Relaxed structures: Pnma Sb2S3(100) on I4/mmm Ba2PbO4(110)

3 cells of Sb2S3(100) on 3 of Ba2PbO4(110), with [010] along [3-3-1]; the film is strained by −1.6% and −4.8% in the plane and +3.3% along its normal. The learned potential PET-MAD placed the film on the substrate, for up to three pairs of terminations. DFT then relaxed up to 6 Å on each side of the interface, with the rest of the substrate held and the rest of the film rigid, and the same atoms of each slab alone.

The interface (36 Ba, 72 O, 18 Pb, 72 S and 48 Sb atoms), relaxed in r2SCAN+rVV10:
246
Lattice="-9.1436 -6.6224 0 9.1436 -6.6224 0 0 0 56" pbc="T T F"
O -8.112 -6.621 7.117
O -2.016 -6.621 7.117
O 4.08 -6.621 7.117
Pb -6.274 -6.625 8.141
Pb -0.179 -6.625 8.141
Pb 5.917 -6.625 8.141
O -2.844 -11.169 8.201
O -5.891 -8.702 8.193
O 0.204 -8.702 8.193
O -5.891 -4.547 8.201
O 0.204 -4.547 8.201
O -2.843 -2.08 8.193
Ba -0.055 -11.264 8.308
Ba -3.102 -8.605 8.309
Ba 2.993 -8.605 8.309
Ba -3.103 -4.641 8.308
Ba 2.993 -4.641 8.308
Ba -0.055 -1.983 8.309
O -4.463 -6.625 9.59
O 1.633 -6.625 9.59
O 7.728 -6.625 9.59
O -7.416 -6.624 9.957
O -1.321 -6.624 9.957
O 4.775 -6.624 9.957
O -0.03 -11.085 11.23
O -3.08 -8.784 11.231
O 3.016 -8.784 11.231
Pb -9.135 -6.624 11.248
Pb -3.039 -6.624 11.248
Pb 3.057 -6.624 11.248
O -3.078 -4.462 11.23
O 3.018 -4.462 11.23
O -0.032 -2.162 11.231
Ba -6.046 -8.525 11.303
Ba 0.05 -8.525 11.303
Ba 6.146 -8.525 11.303
Ba -6.049 -4.721 11.302
Ba 0.046 -4.721 11.302
Ba 6.142 -4.721 11.302
O -7.62 -6.622 12.815
O -4.572 -6.622 12.815
O -1.524 -6.622 12.815
O 1.524 -6.622 12.815
O 4.572 -6.622 12.815
O 7.62 -6.622 12.815
Ba 0 -11.327 14.338
O -6.096 -8.783 14.338
O 0 -8.783 14.338
O 6.096 -8.783 14.338
Ba -3.048 -8.54 14.338
Ba 3.048 -8.54 14.338
Pb -6.096 -6.622 14.338
Pb 0 -6.622 14.338
Pb 6.096 -6.622 14.338
Ba -3.048 -4.705 14.338
Ba 3.048 -4.705 14.338
O -6.096 -4.462 14.338
O 0 -4.462 14.338
O 6.096 -4.461 14.338
Ba 0 -1.917 14.338
O -7.62 -6.622 15.863
O -4.572 -6.622 15.863
O -1.524 -6.622 15.863
O 1.524 -6.622 15.863
O 4.572 -6.622 15.863
O 7.62 -6.622 15.863
O 0 -11.084 17.386
O -3.048 -8.783 17.386
O 3.048 -8.783 17.386
Ba -6.096 -8.54 17.386
Ba 0 -8.54 17.386
Ba 6.096 -8.54 17.386
Pb -3.048 -6.622 17.386
Pb 3.048 -6.622 17.386
Ba -6.096 -4.705 17.386
Ba 0 -4.705 17.386
Ba 6.096 -4.705 17.386
O -3.048 -4.462 17.386
O 3.048 -4.462 17.386
O 0 -2.161 17.386
Pb 0 0 17.386
O -7.62 -6.622 18.91
O -4.572 -6.622 18.91
O -1.524 -6.622 18.91
O 1.524 -6.622 18.91
O 4.572 -6.622 18.91
O 7.62 -6.622 18.91
Ba -3.007 -8.554 20.26
O 2.92 -2.183 20.322
Ba 0.076 -11.368 20.405
O 0.021 -8.784 20.442
Pb 6.097 -6.626 20.429
Ba -3.06 -4.693 20.353
O 6.047 -4.431 20.429
O -2.99 -2.18 20.385
Ba -0.035 -1.893 20.391
Ba 3.108 -8.532 20.535
Pb -6.1 -6.693 20.477
Pb 0.037 -6.644 20.462
Ba 3.105 -4.744 20.491
O -0.124 -4.506 20.52
O -5.977 -4.564 20.552
O 7.753 -6.472 21.747
O -4.527 -7.144 22.018
O 4.688 -6.72 22.017
O -7.613 -6.633 22.04
O 1.554 -6.535 22.038
O -1.485 -6.83 22.09
O 2.927 -8.926 23.137
O -3.206 -4.523 23.088
O 3.328 -4.326 23.092
Ba 0.235 -8.654 23.344
Ba -0.063 -4.678 23.269
Ba 5.996 -4.591 23.297
O -0.116 -2.092 23.251
Ba 6.023 -8.601 23.433
Ba -6.164 -4.704 23.448
Ba 2.674 -2.033 23.369
O 0.21 -11.174 23.464
Pb -3.1 -6.576 23.458
Pb 8.873 -6.599 23.548
Pb 3.11 -6.617 23.734
O -2.57 -8.533 24.326
O 7.049 -6.505 24.57
O -5.041 -6.907 24.849
O 0.916 -6.727 24.961
S -2.032 -5.863 25.911
S 1.256 -3.58 25.988
S -4.939 -7.758 26.187
Sb -2.421 -8.285 26.381
Sb 0.535 -6.104 26.75
S -8.03 -6.675 26.788
Sb 3.634 -4.038 26.818
S -1.997 -2.38 26.79
S -5.146 -4.362 26.927
S 3.037 -6.217 27.983
Sb 0.276 -2.17 27.963
S -2.942 -10.851 28.145
S 0.179 -8.477 28.139
Sb -5.943 -6.361 28.214
Sb -2.922 -4.21 28.192
S 3.12 -2.802 28.836
Sb -0.306 -11.248 28.988
Sb 5.909 -6.877 28.975
Sb 2.743 -9.032 29.061
S -3.031 -7.425 29.079
S -0.127 -4.958 29.489
S 8.248 -6.958 29.922
S 5.252 -9.231 30.014
S 2.054 -11.192 30.124
Sb -0.788 -7.318 30.211
Sb -3.531 -9.842 30.349
Sb 2.346 -5.36 30.36
S 5.052 -5.816 31.017
S -1.091 -10.185 31.056
S 2.069 -7.785 31.081
S -5.561 -6.87 32.127
S -2.513 -4.662 32.127
S 0.535 -2.455 32.127
Sb -8.079 -6.556 32.81
Sb -5.031 -4.349 32.81
Sb -1.983 -2.141 32.81
S -2.482 -7.981 33.074
S 0.566 -5.774 33.074
S 3.614 -3.566 33.074
S 1.594 -10.675 34.045
S 4.641 -8.468 34.045
S 7.689 -6.261 34.045
Sb -4.747 -8.068 34.236
Sb -1.7 -5.86 34.236
Sb 1.348 -3.653 34.236
Sb -1.159 -9.981 34.876
Sb 1.889 -7.774 34.876
Sb 4.936 -5.566 34.876
S -7.491 -7.38 35.079
S -4.443 -5.172 35.079
S -1.395 -2.965 35.079
S -3.421 -10.069 36.043
S -0.374 -7.862 36.043
S 2.674 -5.654 36.043
Sb 2.179 -11.503 36.319
Sb 5.227 -9.296 36.319
Sb 8.275 -7.088 36.319
S -0.339 -11.181 36.981
S 2.708 -8.973 36.981
S 5.756 -6.766 36.981
S -4.919 -7.866 38.051
S -1.871 -5.658 38.051
S 1.176 -3.451 38.051
Sb -2.399 -8.184 38.733
Sb 0.649 -5.976 38.733
Sb 3.696 -3.769 38.733
S -7.988 -6.76 39.002
S -4.94 -4.552 39.002
S -1.892 -2.345 39.002
S -2.924 -10.688 39.959
S 0.124 -8.481 39.959
S 3.172 -6.273 39.959
Sb -5.722 -6.673 40.166
Sb -2.674 -4.466 40.166
Sb 0.374 -2.258 40.166
Sb -0.171 -11.382 40.798
Sb 2.877 -9.175 40.798
Sb 5.925 -6.967 40.798
S -2.983 -7.357 41.003
S 0.065 -5.15 41.003
S 3.113 -2.942 41.003
S 2.087 -11.29 41.966
S 5.135 -9.083 41.966
S 8.183 -6.875 41.966
Sb -3.504 -9.867 42.23
Sb -0.456 -7.659 42.23
Sb 2.592 -5.452 42.23
S -0.986 -10.177 42.91
S 2.062 -7.97 42.91
S 5.11 -5.762 42.91
S -5.554 -6.859 43.933
S -2.506 -4.652 43.933
S 0.542 -2.444 43.933
Sb -8.104 -6.524 44.649
Sb -5.056 -4.316 44.649
Sb -2.009 -2.109 44.649
S -2.435 -8.018 44.957
S 0.613 -5.81 44.957
S 3.661 -3.603 44.957
S 1.581 -10.68 45.883
S 4.629 -8.473 45.883
S 7.677 -6.266 45.883
Sb -4.767 -8.015 46.026
Sb -1.719 -5.807 46.026
Sb 1.329 -3.6 46.026
Sb -1.273 -9.85 46.922
Sb 1.775 -7.642 46.922
S -7.474 -7.411 46.87
Sb 4.823 -5.435 46.922
S -4.426 -5.204 46.87
S -1.378 -2.996 46.87
Sb 2.155 -11.471 48.134
S -3.488 -10.008 48.114
Sb 5.203 -9.264 48.134
S -0.44 -7.8 48.114
Sb 8.251 -7.056 48.134
S 2.608 -5.593 48.114
S -0.313 -11.258 48.915
S 2.735 -9.051 48.915
S 5.782 -6.843 48.915

The strained slab of Pnma Sb2S3(100) alone (72 S and 48 Sb atoms), relaxed in r2SCAN+rVV10:
120
Lattice="-9.1436 -6.6224 0 9.1436 -6.6224 0 0 0 35.84" pbc="T T F"
S -4.855 -7.927 6.514
S -1.806 -5.719 6.515
S 1.241 -3.512 6.514
Sb -2.385 -8.141 7.305
S -8.043 -6.676 7.324
Sb 0.665 -5.934 7.305
S -4.995 -4.468 7.325
Sb 3.712 -3.727 7.303
S -1.948 -2.261 7.324
Sb -5.817 -6.532 8.496
Sb -2.769 -4.325 8.496
Sb 0.279 -2.118 8.495
S -2.874 -10.695 8.578
S 0.173 -8.487 8.578
S 3.222 -6.279 8.578
Sb -0.148 -11.323 9.433
Sb 2.899 -9.114 9.433
Sb 5.948 -6.908 9.432
S -2.966 -7.342 9.545
S 0.082 -5.135 9.544
S 3.131 -2.929 9.543
S 2.175 -11.308 10.502
S 5.222 -9.102 10.502
S 8.271 -6.895 10.501
Sb -3.511 -9.822 10.798
Sb -0.464 -7.615 10.798
Sb 2.583 -5.408 10.798
S -0.954 -10.149 11.509
S 2.093 -7.942 11.51
S 5.142 -5.735 11.508
S -5.523 -6.858 12.527
S -2.475 -4.651 12.527
S 0.573 -2.443 12.527
Sb -8.04 -6.545 13.209
Sb -4.993 -4.338 13.209
Sb -1.945 -2.13 13.209
S -2.444 -7.97 13.473
S 0.604 -5.763 13.473
S 3.652 -3.555 13.473
S 1.632 -10.664 14.444
S 4.68 -8.457 14.444
S 7.728 -6.249 14.444
Sb -4.709 -8.056 14.635
Sb -1.661 -5.849 14.635
Sb 1.387 -3.641 14.635
Sb -1.121 -9.97 15.275
Sb 1.927 -7.762 15.275
Sb 4.975 -5.555 15.275
S -7.452 -7.368 15.478
S -4.404 -5.161 15.478
S -1.356 -2.953 15.478
S -3.383 -10.058 16.442
S -0.335 -7.851 16.442
S 2.713 -5.643 16.442
Sb 2.217 -11.492 16.718
Sb 5.265 -9.285 16.718
Sb 8.313 -7.077 16.718
S -0.301 -11.169 17.381
S 2.747 -8.962 17.381
S 5.795 -6.755 17.381
S -4.881 -7.854 18.45
S -1.833 -5.647 18.45
S 1.215 -3.44 18.45
Sb -2.361 -8.173 19.132
Sb 0.687 -5.965 19.132
Sb 3.735 -3.758 19.132
S -7.95 -6.748 19.401
S -4.902 -4.541 19.401
S -1.854 -2.334 19.401
S -2.885 -10.677 20.358
S 0.162 -8.47 20.358
S 3.21 -6.262 20.358
Sb -5.683 -6.662 20.565
Sb -2.635 -4.454 20.565
Sb 0.413 -2.247 20.565
Sb -0.132 -11.371 21.197
Sb 2.916 -9.163 21.197
Sb 5.963 -6.956 21.197
S -2.944 -7.346 21.402
S 0.104 -5.139 21.402
S 3.152 -2.931 21.402
S 2.126 -11.279 22.365
S 5.174 -9.071 22.365
S 8.222 -6.864 22.365
Sb -3.466 -9.855 22.63
Sb -0.418 -7.648 22.63
Sb 2.63 -5.441 22.63
S -0.947 -10.166 23.309
S 2.1 -7.958 23.309
S 5.148 -5.751 23.309
S -5.515 -6.848 24.332
S -2.467 -4.641 24.332
S 0.58 -2.433 24.332
Sb -8.066 -6.513 25.048
Sb -5.018 -4.305 25.048
Sb -1.97 -2.098 25.048
S -2.397 -8.007 25.356
S 0.651 -5.799 25.356
S 3.699 -3.591 25.356
S 1.62 -10.669 26.282
S 4.668 -8.462 26.282
S 7.715 -6.254 26.282
Sb -4.728 -8.004 26.425
Sb -1.681 -5.796 26.425
Sb 1.367 -3.589 26.425
Sb -1.234 -9.839 27.321
Sb 1.814 -7.631 27.321
S -7.435 -7.4 27.269
Sb 4.862 -5.424 27.321
S -4.387 -5.192 27.269
S -1.339 -2.985 27.269
Sb 2.194 -11.46 28.533
S -3.449 -9.997 28.513
Sb 5.242 -9.253 28.533
S -0.401 -7.789 28.513
Sb 8.29 -7.045 28.533
S 2.646 -5.582 28.513
S -0.275 -11.247 29.314
S 2.773 -9.04 29.314
S 5.821 -6.832 29.314
